Relaxed structures from a DFT study of these cases:
- the reaction Hf(NMe2)4 → Hf(NMe2)3* + NMe2* (Hf(NMe2)4 = tetrakis(dimethylamido)hafnium) at a full inhibitor layer of aniline (bound by aniline → C6H6N* + ½ H2; 2.0 per nm²), less one molecule per cell, on bare Co(0001)
- tetrakis(dimethylamido)hafnium adsorbed on a full inhibitor layer of aniline (bound by aniline → C6H6N* + ½ H2; 2.0 per nm²), less one molecule per cell, on bare Co(0001)
- the reaction [C6H5N]H* + Hf(NMe2)4 → [C6H5N]Hf(NMe2)3* + HNMe2 (Hf(NMe2)4 = tetrakis(dimethylamido)hafnium) at a full inhibitor layer of aniline (bound by aniline → C6H6N* + ½ H2; 2.0 per nm²), less one molecule per cell, on bare Co(0001)
- the reaction Hf(NMe2)4 → C8H23HfN4* + H* (by C-H scission; Hf(NMe2)4 = tetrakis(dimethylamido)hafnium) at a full inhibitor layer of aniline (bound by aniline → C6H6N* + ½ H2; 2.0 per nm²), less one molecule per cell, on bare Co(0001)
- the reaction [C6H5N]H* + Hf(NMe2)4 → [C6H5N]Hf(NMe2)3* + HNMe2 (Hf(NMe2)4 = tetrakis(dimethylamido)hafnium) at a full inhibitor layer of aniline (bound by aniline → C6H6N* + ½ H2; 2.0 per nm²) on bare Co(0001)
- the reaction Hf(NMe2)4 → C8H23HfN4* + H* (by C-H scission; Hf(NMe2)4 = tetrakis(dimethylamido)hafnium) at a full inhibitor layer of aniline (bound by aniline → C6H6N* + ½ H2; 2.0 per nm²) on bare Co(0001)
- tetrakis(dimethylamido)hafnium adsorbed on a full inhibitor layer of aniline (bound by aniline → C6H6N* + ½ H2; 2.0 per nm²) on bare Co(0001)
- the reaction Hf(NMe2)4 → Hf(NMe2)3* + NMe2* (Hf(NMe2)4 = tetrakis(dimethylamido)hafnium) at a full inhibitor layer of aniline (bound by aniline → C6H6N* + ½ H2; 2.0 per nm²) on bare Co(0001)

They can include metastable forms and reference structures, such as a clean host or a free molecule. Learned potentials proposed many of the starting structures, and made any amorphous part.

A slab (C20Co112H36HfN6, net moment 199.6 μB), relaxed in r2SCAN+rVV10 with the first 56 atoms held:
175
Lattice="13.0347 0 0 -6.5174 11.2884 0 0 0 27.5" pbc="T T F"
Co 3.724 0.537 6
Co 10.242 0.537 6
Co -0.466 1.344 6
Co 6.052 1.344 6
Co 1.862 2.15 6
Co 8.38 2.15 6
Co 4.19 2.957 6
Co 10.707 2.957 6
Co 0 3.763 6
Co 6.517 3.763 6
Co 2.328 4.569 6
Co 8.845 4.569 6
Co -1.862 5.375 6
Co 4.655 5.375 6
Co 0.465 6.182 6
Co 6.983 6.182 6
Co -3.724 6.988 6
Co 2.793 6.988 6
Co -1.397 7.794 6
Co 5.121 7.794 6
Co 0.931 8.601 6
Co 7.448 8.601 6
Co -3.259 9.407 6
Co 3.259 9.407 6
Co -0.931 10.213 6
Co 5.586 10.213 6
Co -5.121 11.02 6
Co 1.397 11.02 6
Co 5.121 0.269 8.001
Co 11.638 0.269 8.001
Co 0.931 1.075 8.001
Co 7.448 1.075 8.001
Co 3.259 1.881 8.001
Co 9.776 1.881 8.001
Co -0.931 2.688 8.001
Co 5.586 2.688 8.001
Co 1.397 3.494 8.001
Co 7.914 3.494 8.001
Co 3.724 4.3 8.001
Co 10.242 4.3 8.001
Co -0.465 5.107 8.001
Co 6.052 5.107 8.001
Co 1.862 5.913 8.001
Co 8.38 5.913 8.001
Co -2.328 6.719 8.001
Co 4.19 6.719 8.001
Co 0 7.526 8.001
Co 6.517 7.526 8.001
Co -4.19 8.332 8.001
Co 2.328 8.332 8.001
Co -1.862 9.138 8.001
Co 4.655 9.138 8.001
Co 0.466 9.945 8.001
Co 6.983 9.945 8.001
Co -3.724 10.751 8.001
Co 2.793 10.751 8.001
Co 8.375 2.141 10.029
Co 4.183 2.949 10.036
Co -0.001 3.768 10.021
Co 6.51 3.769 10.039
Co 4.676 5.384 10.035
Co 7.015 6.186 10.044
Co -1.389 7.788 10.038
Co 5.112 7.802 10.008
Co 0.918 8.611 10.006
Co 7.449 8.626 10.047
Co -3.246 9.414 10.012
Co -0.916 10.244 10.047
Co 3.74 0.539 10.089
Co 10.239 0.513 10.101
Co -0.458 1.339 10.06
Co 6.058 1.339 10.096
Co 1.858 2.13 10.071
Co 10.695 2.965 10.058
Co 2.325 4.607 10.07
Co 8.878 4.604 10.076
Co -1.845 5.377 10.063
Co 0.513 6.192 10.088
Co -3.722 6.997 10.073
Co 2.788 6.978 10.057
Co 3.252 9.438 10.065
Co 5.605 10.202 10.062
Co -5.143 11.037 10.127
Co 1.449 11.03 10.117
Co -0.902 2.695 11.925
Co 1.425 3.496 11.923
Co 7.964 3.509 11.889
Co 3.741 4.31 11.924
Co -0.415 5.115 11.941
Co 4.179 6.759 11.944
Co 6.473 7.537 11.899
Co 2.283 8.33 11.937
Co -4.206 8.353 11.94
Co -1.85 9.128 11.924
Co -3.712 10.693 11.949
Co 11.635 0.248 11.968
Co 9.803 1.838 11.975
Co 3.316 1.897 12.028
Co 5.625 2.718 12.011
Co 6.046 5.152 11.96
Co -2.311 6.713 11.975
Co 0.008 7.538 11.971
Co 4.589 9.143 11.967
Co 0.454 9.942 11.953
Co 5.14 0.262 12.128
Co 7.419 1.073 12.088
Co 10.309 4.305 12.096
Co 8.366 5.973 12.105
Co 6.941 9.886 12.122
Co 0.902 1.11 12.178
Co 1.896 5.955 12.322
Co 2.728 10.643 12.523
N 6.772 2.288 13.601
N 4.111 0.989 13.728
C 2.884 0.354 13.937
C 9.131 3.05 13.873
C 7.719 3.312 13.868
C 7.31 4.687 13.901
H 9.441 2.007 14.022
C -4.919 9.534 14.047
C -3.656 10.217 13.97
C 10.092 4.086 14.137
H 6.244 4.878 14.081
C 0.429 0.408 14.246
C 1.659 1.097 14.168
C 9.643 5.437 14.168
C 8.248 5.738 14.157
C 6.908 10.259 14.182
H 4.262 1.812 14.307
N 1.931 5.813 14.345
H 8.126 8.491 14.343
H -2.749 9.7 14.261
H 6.422 1.791 14.415
H 5.395 7.057 14.371
H -0.738 9.103 14.441
H 1.738 2.113 14.535
H -1.967 3.83 14.532
H 0.516 4.235 14.488
H 3.974 5.289 14.46
H -2.698 6.211 14.486
Hf 2.275 8.096 14.532
H -0.444 0.93 14.621
H 2.87 3.924 14.609
H -0.171 5.872 14.571
H 7.891 6.661 14.591
H 6.044 9.729 14.554
N 2.467 10.438 14.564
H 0.404 10.932 14.659
C 3.013 4.983 14.875
C 0.681 5.257 14.871
H 4.537 10.418 14.935
H 10.309 0.722 15.141
C 1.327 11.09 15.217
H 8.012 0.882 15.303
C 3.648 10.929 15.278
C 5.255 7.268 15.44
H -1.466 7.905 15.522
C -0.697 8.695 15.456
N 3.961 7.859 15.684
N 0.614 8.17 15.741
H 6.065 7.945 15.757
H 3.068 5.055 15.974
H 0.704 5.198 15.968
H 5.396 6.329 16.001
H -0.992 9.492 16.159
H 1.194 10.698 16.236
H 3.549 10.767 16.359
C 0.634 7.588 17.067
C 3.874 8.261 17.077
H -0.212 6.9 17.21
H 1.549 7.017 17.244
H 2.943 8.792 17.287
H 4.701 8.936 17.344
H 3.927 7.396 17.757
H 0.559 8.356 17.854

A slab (C20Co112H36HfN6, net moment 199.6 μB), relaxed in r2SCAN+rVV10 with the first 56 atoms held:
175
Lattice="13.0347 0 0 -6.5174 11.2884 0 0 0 27.5" pbc="T T F"
Co 3.724 0.537 6
Co 10.242 0.537 6
Co -0.466 1.344 6
Co 6.052 1.344 6
Co 1.862 2.15 6
Co 8.38 2.15 6
Co 4.19 2.957 6
Co 10.707 2.957 6
Co 0 3.763 6
Co 6.517 3.763 6
Co 2.328 4.569 6
Co 8.845 4.569 6
Co -1.862 5.375 6
Co 4.655 5.375 6
Co 0.465 6.182 6
Co 6.983 6.182 6
Co -3.724 6.988 6
Co 2.793 6.988 6
Co -1.397 7.794 6
Co 5.121 7.794 6
Co 0.931 8.601 6
Co 7.448 8.601 6
Co -3.259 9.407 6
Co 3.259 9.407 6
Co -0.931 10.213 6
Co 5.586 10.213 6
Co -5.121 11.02 6
Co 1.397 11.02 6
Co 5.121 0.269 8.001
Co 11.638 0.269 8.001
Co 0.931 1.075 8.001
Co 7.448 1.075 8.001
Co 3.259 1.881 8.001
Co 9.776 1.881 8.001
Co -0.931 2.688 8.001
Co 5.586 2.688 8.001
Co 1.397 3.494 8.001
Co 7.914 3.494 8.001
Co 3.724 4.3 8.001
Co 10.242 4.3 8.001
Co -0.465 5.107 8.001
Co 6.052 5.107 8.001
Co 1.862 5.913 8.001
Co 8.38 5.913 8.001
Co -2.328 6.719 8.001
Co 4.19 6.719 8.001
Co 0 7.526 8.001
Co 6.517 7.526 8.001
Co -4.19 8.332 8.001
Co 2.328 8.332 8.001
Co -1.862 9.138 8.001
Co 4.655 9.138 8.001
Co 0.466 9.945 8.001
Co 6.983 9.945 8.001
Co -3.724 10.751 8.001
Co 2.793 10.751 8.001
Co 8.378 2.134 10.047
Co 4.187 2.942 10.036
Co 0.041 3.768 10.047
Co 6.512 3.763 10.042
Co 4.668 5.391 10.031
Co 7.011 6.188 10.041
Co -1.385 7.788 10.036
Co 5.106 7.807 10.033
Co 0.931 8.613 10.045
Co 7.445 8.631 10.048
Co -3.248 9.41 10.017
Co 3.737 0.527 10.081
Co 10.254 0.543 10.062
Co -0.454 1.345 10.057
Co 6.051 1.333 10.114
Co 1.858 2.148 10.095
Co 10.706 2.982 10.05
Co 2.326 4.584 10.102
Co 8.874 4.597 10.086
Co -1.851 5.372 10.057
Co 0.503 6.201 10.069
Co -3.728 6.997 10.065
Co 2.789 6.982 10.072
Co 3.251 9.425 10.057
Co -0.922 10.235 10.064
Co 5.597 10.208 10.073
Co -5.142 11.038 10.115
Co 1.411 11.035 10.071
Co -0.902 2.708 11.91
Co 7.952 3.5 11.914
Co 3.798 4.298 11.921
Co -0.451 5.133 11.915
Co 6.477 7.532 11.902
Co -4.206 8.347 11.942
Co -1.848 9.126 11.929
Co 11.65 0.259 11.962
Co 3.318 1.875 12.001
Co 9.807 1.876 11.966
Co 5.623 2.702 12.018
Co 6.06 5.146 11.956
Co -2.323 6.727 11.961
Co 4.168 6.752 11.966
Co 0.019 7.55 11.976
Co 2.315 8.34 12.011
Co 4.604 9.139 11.989
Co 0.474 9.946 11.981
Co -3.733 10.687 11.956
Co 2.777 10.753 12.033
Co 0.9 1.124 12.135
Co 7.413 1.057 12.101
Co 1.425 3.538 12.121
Co 10.307 4.309 12.117
Co 8.368 5.959 12.091
Co 6.938 9.884 12.123
Co 5.13 0.239 12.162
Co 1.864 5.942 12.182
N 6.717 2.241 13.627
N 4.051 0.942 13.737
N 1.674 4.687 13.754
C 2.806 0.342 13.942
C 9.084 2.935 13.884
C 7.686 3.245 13.887
C 7.325 4.635 13.907
H 9.351 1.874 14.009
H -0.414 5.007 14.016
C -3.791 10.206 13.995
C 1.606 1.132 14.139
H 3.76 4.403 14.095
H 6.269 4.87 14.093
C 8.305 5.658 14.141
C -5.086 9.574 14.084
C 0.347 0.496 14.208
C 10.081 3.936 14.151
C 9.691 5.299 14.181
H 5.048 6.906 14.234
C 6.764 10.346 14.178
H 4.205 1.783 14.289
H -2.907 9.659 14.304
H 6.409 1.707 14.434
H 7.916 8.539 14.404
H 1.716 2.156 14.475
H -1.991 3.631 14.542
H -2.629 6.047 14.511
H -0.584 9.164 14.457
H 5.858 9.871 14.535
H -0.508 1.063 14.558
C 2.823 4.572 14.647
C 0.506 4.894 14.608
H 7.988 6.593 14.584
Hf 2.436 8.913 14.611
H 2.952 5.49 15.237
H 0.617 5.806 15.203
H 0.355 4.037 15.287
C 5.096 7.204 15.287
H -1.173 7.712 15.269
H 2.701 3.736 15.358
C -0.525 8.597 15.394
N 2.51 10.822 15.395
H 0.42 11.104 15.416
H 6.078 7.673 15.461
N 4.023 8.111 15.618
H 4.592 10.933 15.632
H 10.293 1.216 15.652
N 0.839 8.215 15.69
H 7.885 1.236 15.893
H 5.063 6.293 15.907
C 7.833 0.139 15.951
C 10.206 0.161 15.951
H -0.959 9.215 16.197
C 0.903 7.57 16.987
C 4.136 8.491 17.02
H 1.189 11.17 17.016
H 10.184 0.154 17.052
H 0.166 6.756 17.063
H 1.888 7.14 17.166
H 5.081 9.02 17.215
H 3.315 9.143 17.327
H 4.118 7.604 17.67
H 0.677 8.274 17.804

A slab (C20Co112H36HfN6, net moment 199.5 μB), relaxed in r2SCAN+rVV10 with the first 56 atoms held:
175
Lattice="13.0347 0 0 -6.5174 11.2884 0 0 0 27.5" pbc="T T F"
Co 3.724 0.537 6
Co 10.242 0.537 6
Co -0.466 1.344 6
Co 6.052 1.344 6
Co 1.862 2.15 6
Co 8.38 2.15 6
Co 4.19 2.957 6
Co 10.707 2.957 6
Co 0 3.763 6
Co 6.517 3.763 6
Co 2.328 4.569 6
Co 8.845 4.569 6
Co -1.862 5.375 6
Co 4.655 5.375 6
Co 0.465 6.182 6
Co 6.983 6.182 6
Co -3.724 6.988 6
Co 2.793 6.988 6
Co -1.397 7.794 6
Co 5.121 7.794 6
Co 0.931 8.601 6
Co 7.448 8.601 6
Co -3.259 9.407 6
Co 3.259 9.407 6
Co -0.931 10.213 6
Co 5.586 10.213 6
Co -5.121 11.02 6
Co 1.397 11.02 6
Co 5.121 0.269 8.001
Co 11.638 0.269 8.001
Co 0.931 1.075 8.001
Co 7.448 1.075 8.001
Co 3.259 1.881 8.001
Co 9.776 1.881 8.001
Co -0.931 2.688 8.001
Co 5.586 2.688 8.001
Co 1.397 3.494 8.001
Co 7.914 3.494 8.001
Co 3.724 4.3 8.001
Co 10.242 4.3 8.001
Co -0.465 5.107 8.001
Co 6.052 5.107 8.001
Co 1.862 5.913 8.001
Co 8.38 5.913 8.001
Co -2.328 6.719 8.001
Co 4.19 6.719 8.001
Co 0 7.526 8.001
Co 6.517 7.526 8.001
Co -4.19 8.332 8.001
Co 2.328 8.332 8.001
Co -1.862 9.138 8.001
Co 4.655 9.138 8.001
Co 0.466 9.945 8.001
Co 6.983 9.945 8.001
Co -3.724 10.751 8.001
Co 2.793 10.751 8.001
Co 6.505 3.75 10.037
Co 0.006 3.78 10.027
Co 4.671 5.383 10.031
Co 7.016 6.169 10.046
Co -1.377 7.792 10.023
Co 5.112 7.79 10.029
Co -3.253 9.405 10.011
Co 3.241 9.404 10.04
Co 1.396 11.036 10.038
Co 3.73 0.529 10.082
Co 10.251 0.563 10.06
Co -0.453 1.347 10.052
Co 6.04 1.342 10.109
Co 1.855 2.139 10.079
Co 8.395 2.132 10.074
Co 4.184 2.944 10.054
Co 10.688 2.967 10.05
Co 2.325 4.603 10.084
Co 8.885 4.582 10.074
Co -1.833 5.372 10.062
Co 0.506 6.198 10.107
Co -3.722 6.991 10.065
Co 2.771 6.982 10.116
Co 0.933 8.617 10.051
Co 7.441 8.617 10.053
Co -0.928 10.237 10.06
Co 5.587 10.202 10.053
Co -5.157 11.034 10.115
Co 11.636 0.269 11.949
Co -0.935 2.697 11.886
Co 7.894 3.539 11.903
Co 3.771 4.265 11.946
Co -2.289 6.726 11.94
Co 6.499 7.499 11.922
Co -1.844 9.123 11.919
Co 4.604 9.133 11.941
Co -3.754 10.679 11.937
Co 2.786 10.777 11.938
Co 3.292 1.871 12.019
Co 1.411 3.503 11.963
Co -0.379 5.138 11.999
Co 6.056 5.128 11.959
Co 4.217 6.761 11.988
Co 0.016 7.56 11.999
Co -4.197 8.332 11.952
Co 2.301 8.319 12.04
Co 0.472 9.948 11.96
Co 7.43 1.068 12.06
Co 9.781 1.944 12.128
Co 5.609 2.689 12.055
Co 10.336 4.346 12.083
Co 8.407 5.925 12.087
Co 6.915 9.868 12.113
Co 5.116 0.229 12.155
Co 0.895 1.109 12.156
Co 1.875 5.958 12.548
H 3.512 5.635 12.925
N 4.008 0.837 13.73
N 6.682 2.128 13.665
C 0.835 4.607 13.806
C 2.753 0.249 13.929
C 7.783 2.993 13.886
C 7.557 4.412 13.893
H 0.98 3.523 13.957
C -3.882 10.116 13.951
C 9.126 2.479 14.076
C 10.212 3.417 14.137
H 6.533 4.735 14.115
C 9.98 4.827 14.125
H -0.209 4.86 14.074
C 8.634 5.349 14.095
C -5.189 9.506 14.068
C 0.303 0.457 14.224
C 1.579 1.056 14.169
H 3.336 3.953 14.24
H -3.009 9.56 14.246
C 6.684 10.312 14.165
H 4.184 1.653 14.312
H 3.568 10.201 14.316
H 6.453 1.507 14.437
H 7.791 8.474 14.401
H 9.243 1.499 14.532
H 11.175 3.066 14.495
N 1.789 5.381 14.524
H -2.265 5.476 14.491
H -1.224 8.741 14.503
H 5.77 9.868 14.532
H -0.537 1.031 14.601
H 1.742 2.041 14.583
H 8.425 6.273 14.625
H 1.217 11.036 14.593
H -2.575 7.681 14.897
C 2.916 4.601 15.028
H 3.994 8.662 15.081
C 3.378 9.56 15.202
Hf 1.219 7.327 15.304
C -1.677 8.162 15.321
N 1.987 9.218 15.317
H 3.706 5.267 15.375
C 1.173 10.399 15.493
H 0.123 10.145 15.659
N -0.746 7.193 15.834
H 2.602 3.961 15.858
H -2.014 8.867 16.1
H 3.736 10.11 16.09
H 1.516 10.994 16.355
H -2.296 6.041 16.685
C -1.327 6.485 16.958
N 2.051 6.84 17.114
H 1.275 4.876 17.162
H -0.68 5.68 17.3
H 2.865 8.72 17.588
C 1.848 5.568 17.78
H -1.509 7.159 17.809
H 2.803 5.082 18.033
C 2.754 7.729 18.021
H 3.755 7.342 18.266
H 1.297 5.701 18.723
H 2.211 7.833 18.972

A slab (C20Co112H36HfN6, net moment 199.6 μB), relaxed in r2SCAN+rVV10 with the first 56 atoms held:
175
Lattice="13.0347 0 0 -6.5174 11.2884 0 0 0 27.5" pbc="T T F"
Co 3.724 0.537 6
Co 10.242 0.537 6
Co -0.466 1.344 6
Co 6.052 1.344 6
Co 1.862 2.15 6
Co 8.38 2.15 6
Co 4.19 2.957 6
Co 10.707 2.957 6
Co 0 3.763 6
Co 6.517 3.763 6
Co 2.328 4.569 6
Co 8.845 4.569 6
Co -1.862 5.375 6
Co 4.655 5.375 6
Co 0.465 6.182 6
Co 6.983 6.182 6
Co -3.724 6.988 6
Co 2.793 6.988 6
Co -1.397 7.794 6
Co 5.121 7.794 6
Co 0.931 8.601 6
Co 7.448 8.601 6
Co -3.259 9.407 6
Co 3.259 9.407 6
Co -0.931 10.213 6
Co 5.586 10.213 6
Co -5.121 11.02 6
Co 1.397 11.02 6
Co 5.121 0.269 8.001
Co 11.638 0.269 8.001
Co 0.931 1.075 8.001
Co 7.448 1.075 8.001
Co 3.259 1.881 8.001
Co 9.776 1.881 8.001
Co -0.931 2.688 8.001
Co 5.586 2.688 8.001
Co 1.397 3.494 8.001
Co 7.914 3.494 8.001
Co 3.724 4.3 8.001
Co 10.242 4.3 8.001
Co -0.465 5.107 8.001
Co 6.052 5.107 8.001
Co 1.862 5.913 8.001
Co 8.38 5.913 8.001
Co -2.328 6.719 8.001
Co 4.19 6.719 8.001
Co 0 7.526 8.001
Co 6.517 7.526 8.001
Co -4.19 8.332 8.001
Co 2.328 8.332 8.001
Co -1.862 9.138 8.001
Co 4.655 9.138 8.001
Co 0.466 9.945 8.001
Co 6.983 9.945 8.001
Co -3.724 10.751 8.001
Co 2.793 10.751 8.001
Co 10.258 0.547 10.039
Co 4.194 2.947 10.042
Co 10.698 2.977 10.044
Co 0.012 3.781 10.027
Co 6.514 3.759 10.05
Co 4.676 5.394 10.043
Co -1.386 7.789 10.033
Co 5.11 7.795 10.033
Co 0.934 8.611 10.047
Co -3.255 9.412 10.009
Co 3.253 9.403 10.049
Co 1.4 11.037 10.045
Co 3.74 0.532 10.084
Co -0.447 1.348 10.051
Co 6.049 1.336 10.121
Co 1.865 2.142 10.078
Co 8.379 2.131 10.052
Co 2.331 4.607 10.08
Co 8.875 4.59 10.08
Co -1.839 5.37 10.077
Co 0.496 6.2 10.091
Co 7.016 6.19 10.053
Co -3.717 6.994 10.065
Co 2.776 6.979 10.118
Co 7.435 8.621 10.058
Co -0.928 10.234 10.056
Co 5.588 10.2 10.071
Co -5.151 11.041 10.113
Co -0.911 2.699 11.891
Co 7.96 3.5 11.925
Co 3.778 4.288 11.915
Co -4.207 8.348 11.931
Co -1.851 9.124 11.922
Co -3.745 10.689 11.94
Co 2.783 10.763 11.935
Co 11.657 0.255 11.952
Co 3.317 1.874 12.019
Co 9.814 1.875 11.97
Co 1.422 3.511 11.956
Co -0.383 5.132 11.988
Co 6.068 5.123 11.957
Co -2.299 6.711 11.969
Co 4.188 6.734 12.013
Co 6.486 7.52 11.962
Co -0.01 7.567 11.997
Co 2.284 8.352 12.012
Co 4.608 9.129 11.996
Co 0.463 9.955 11.963
Co 7.422 1.069 12.092
Co 5.629 2.688 12.051
Co 10.328 4.305 12.101
Co 8.385 5.954 12.069
Co 6.944 9.905 12.11
Co 5.119 0.231 12.154
Co 0.902 1.134 12.168
Co 1.887 5.97 12.321
H 5.121 7.775 13.035
N 4.052 0.887 13.737
N 6.766 2.233 13.664
C 1.002 4.699 13.746
C 2.79 0.317 13.935
C 9.145 2.911 13.934
C 7.749 3.232 13.909
H 1.203 3.632 13.949
C 7.398 4.625 13.898
H 3.604 4.151 13.978
C -3.868 10.188 13.966
H 9.417 1.86 14.103
C 10.149 3.918 14.143
H -0.008 4.942 14.124
H 6.344 4.869 14.085
C 9.772 5.286 14.125
C 8.384 5.653 14.108
C -5.183 9.602 14.08
C 0.342 0.565 14.231
C 1.628 1.142 14.171
C 6.702 10.422 14.167
H 4.239 1.697 14.324
N 2.022 5.551 14.29
H -3.004 9.615 14.252
H -2.524 6.025 14.425
H 7.778 8.575 14.419
H 3.707 10.216 14.41
H 6.507 1.672 14.472
H -1.913 3.626 14.523
H 5.78 9.991 14.528
H -0.487 1.155 14.611
H 1.809 2.126 14.585
H 8.078 6.586 14.563
H -1.227 8.949 14.633
H 1.477 11.206 14.643
C 3.221 4.863 14.74
H 4.008 5.586 14.95
Hf 1.284 7.409 15.147
H -2.586 7.961 15.184
H 4.034 8.646 15.165
N 2.039 9.291 15.297
C 3.451 9.568 15.27
C -1.586 8.332 15.465
H 0.21 10.325 15.503
C 1.286 10.511 15.477
H 3.029 4.273 15.642
N -0.678 7.239 15.707
H 3.782 10.082 16.188
H -1.723 8.979 16.348
H 1.569 11.015 16.415
H -2.219 6.128 16.624
H 1.451 4.812 16.824
C -1.168 6.407 16.79
H -0.598 5.482 16.87
N 2.086 6.825 16.951
C 1.926 5.503 17.524
H 2.722 8.719 17.607
H 2.892 5.067 17.825
H -1.117 6.92 17.762
C 2.664 7.693 17.961
H 3.677 7.364 18.242
H 1.298 5.535 18.427
H 2.062 7.684 18.882

A slab (C20Co112H36HfN6, net moment 199.8 μB), relaxed in r2SCAN+rVV10 with the first 56 atoms held:
175
Lattice="13.0347 0 0 -6.5174 11.2884 0 0 0 27.5" pbc="T T F"
Co 3.724 0.537 6
Co 10.242 0.537 6
Co -0.466 1.344 6
Co 6.052 1.344 6
Co 1.862 2.15 6
Co 8.38 2.15 6
Co 4.19 2.957 6
Co 10.707 2.957 6
Co 0 3.763 6
Co 6.517 3.763 6
Co 2.328 4.569 6
Co 8.845 4.569 6
Co -1.862 5.375 6
Co 4.655 5.375 6
Co 0.465 6.182 6
Co 6.983 6.182 6
Co -3.724 6.988 6
Co 2.793 6.988 6
Co -1.397 7.794 6
Co 5.121 7.794 6
Co 0.931 8.601 6
Co 7.448 8.601 6
Co -3.259 9.407 6
Co 3.259 9.407 6
Co -0.931 10.213 6
Co 5.586 10.213 6
Co -5.121 11.02 6
Co 1.397 11.02 6
Co 5.121 0.269 8.001
Co 11.638 0.269 8.001
Co 0.931 1.075 8.001
Co 7.448 1.075 8.001
Co 3.259 1.881 8.001
Co 9.776 1.881 8.001
Co -0.931 2.688 8.001
Co 5.586 2.688 8.001
Co 1.397 3.494 8.001
Co 7.914 3.494 8.001
Co 3.724 4.3 8.001
Co 10.242 4.3 8.001
Co -0.465 5.107 8.001
Co 6.052 5.107 8.001
Co 1.862 5.913 8.001
Co 8.38 5.913 8.001
Co -2.328 6.719 8.001
Co 4.19 6.719 8.001
Co 0 7.526 8.001
Co 6.517 7.526 8.001
Co -4.19 8.332 8.001
Co 2.328 8.332 8.001
Co -1.862 9.138 8.001
Co 4.655 9.138 8.001
Co 0.466 9.945 8.001
Co 6.983 9.945 8.001
Co -3.724 10.751 8.001
Co 2.793 10.751 8.001
Co 10.249 0.538 10.041
Co -0.467 1.35 10.046
Co 8.386 2.177 10.048
Co 10.713 2.977 10.048
Co 0.021 3.77 10.041
Co 2.346 4.574 10.03
Co 2.799 6.992 10.045
Co -1.385 7.806 10.041
Co 5.129 7.789 10.038
Co -3.249 9.424 10.048
Co 3.26 9.409 10.045
Co -0.923 10.234 10.039
Co 1.404 11.023 10.036
Co 3.693 0.548 10.1
Co 6.053 1.376 10.064
Co 1.882 2.13 10.098
Co 4.199 2.922 10.12
Co 6.518 3.762 10.142
Co 8.841 4.589 10.097
Co -1.851 5.382 10.055
Co 4.689 5.363 10.057
Co 0.474 6.193 10.054
Co 7.009 6.162 10.085
Co -3.728 6.991 10.068
Co 0.937 8.608 10.056
Co 7.444 8.617 10.069
Co 5.595 10.218 10.079
Co -5.138 11.005 10.104
Co 5.131 0.275 11.945
Co 7.481 1.044 11.923
Co 9.809 1.849 11.937
Co -0.922 2.722 11.942
Co 3.731 4.317 11.946
Co 4.164 6.727 11.948
Co 11.627 0.257 11.998
Co 0.876 1.106 12.005
Co 1.41 3.534 11.958
Co 10.304 4.315 12.012
Co -0.442 5.129 11.974
Co 1.869 5.926 11.966
Co -2.286 6.756 11.953
Co 0.017 7.532 11.99
Co 6.499 7.515 11.956
Co 2.318 8.334 11.983
Co -4.173 8.363 11.95
Co -1.831 9.148 11.953
Co 4.613 9.105 11.952
Co 0.473 9.94 11.973
Co -3.717 10.732 12.04
Co 2.794 10.735 11.972
Co 7.996 3.452 12.056
Co 6.036 5.139 12.093
Co 8.442 5.963 12.1
Co 6.923 9.884 12.134
Co 5.595 2.655 12.16
Co 3.264 1.949 12.296
C 2.122 0.807 14.047
C 0.698 1.063 14.036
C 8.993 4.547 13.98
C 6.288 11.26 14.017
N 3.032 1.815 14.139
C 8.106 3.424 14.087
C 6.688 3.651 14.109
C 6.184 4.998 14.127
C 8.509 5.888 14.128
C 7.097 6.098 14.091
C -4.923 9.651 14.145
C -3.957 10.708 14.092
H 11.751 0.195 14.214
N 5.791 2.625 14.24
H 10.053 4.371 14.2
C 6.722 9.913 14.19
H 2.706 4.381 14.304
H 6.309 1.76 14.375
H 0.35 2.039 14.353
H 6.71 7.076 14.372
H -4.566 8.662 14.422
H -0.968 11.262 14.406
H 8.487 2.476 14.454
H 9.179 6.651 14.506
H 6.011 9.162 14.511
H -2.969 10.525 14.493
H 5.199 5.136 14.55
H 2.193 6.608 14.756
H 0.548 4.853 14.989
H 3.892 6.323 15.167
N 2.643 4.599 15.309
C 2.867 6.052 15.422
C -0.74 11.08 15.465
H -0.97 10.017 15.65
H 0.358 11.176 15.578
H 1.046 3.276 15.687
C 1.237 4.345 15.678
Hf 4.082 2.472 15.938
N 5.037 0.664 16.339
H 2.673 6.37 16.446
H 2.244 0.107 16.621
H 1.068 4.723 16.686
H 6.946 2.393 16.819
H 7.429 4.103 16.79
N 5.348 3.751 17.019
H 5.706 5.841 17.139
H 0.804 0.949 17.231
C 6.73 3.377 17.242
N 2.616 2.052 17.33
C 1.888 0.803 17.383
C 5.112 5.04 17.618
H 4.063 5.324 17.554
C 5.192 0.222 17.713
H -1.702 10.485 17.851
H 6.251 0.218 18.018
H 6.967 3.339 18.317
H 2.007 0.312 18.362
H 4.65 0.881 18.392
H 2.787 3.838 18.423
C 2.26 2.884 18.456
H 1.178 3.095 18.487
H 5.39 5.044 18.684
H 2.513 2.398 19.412
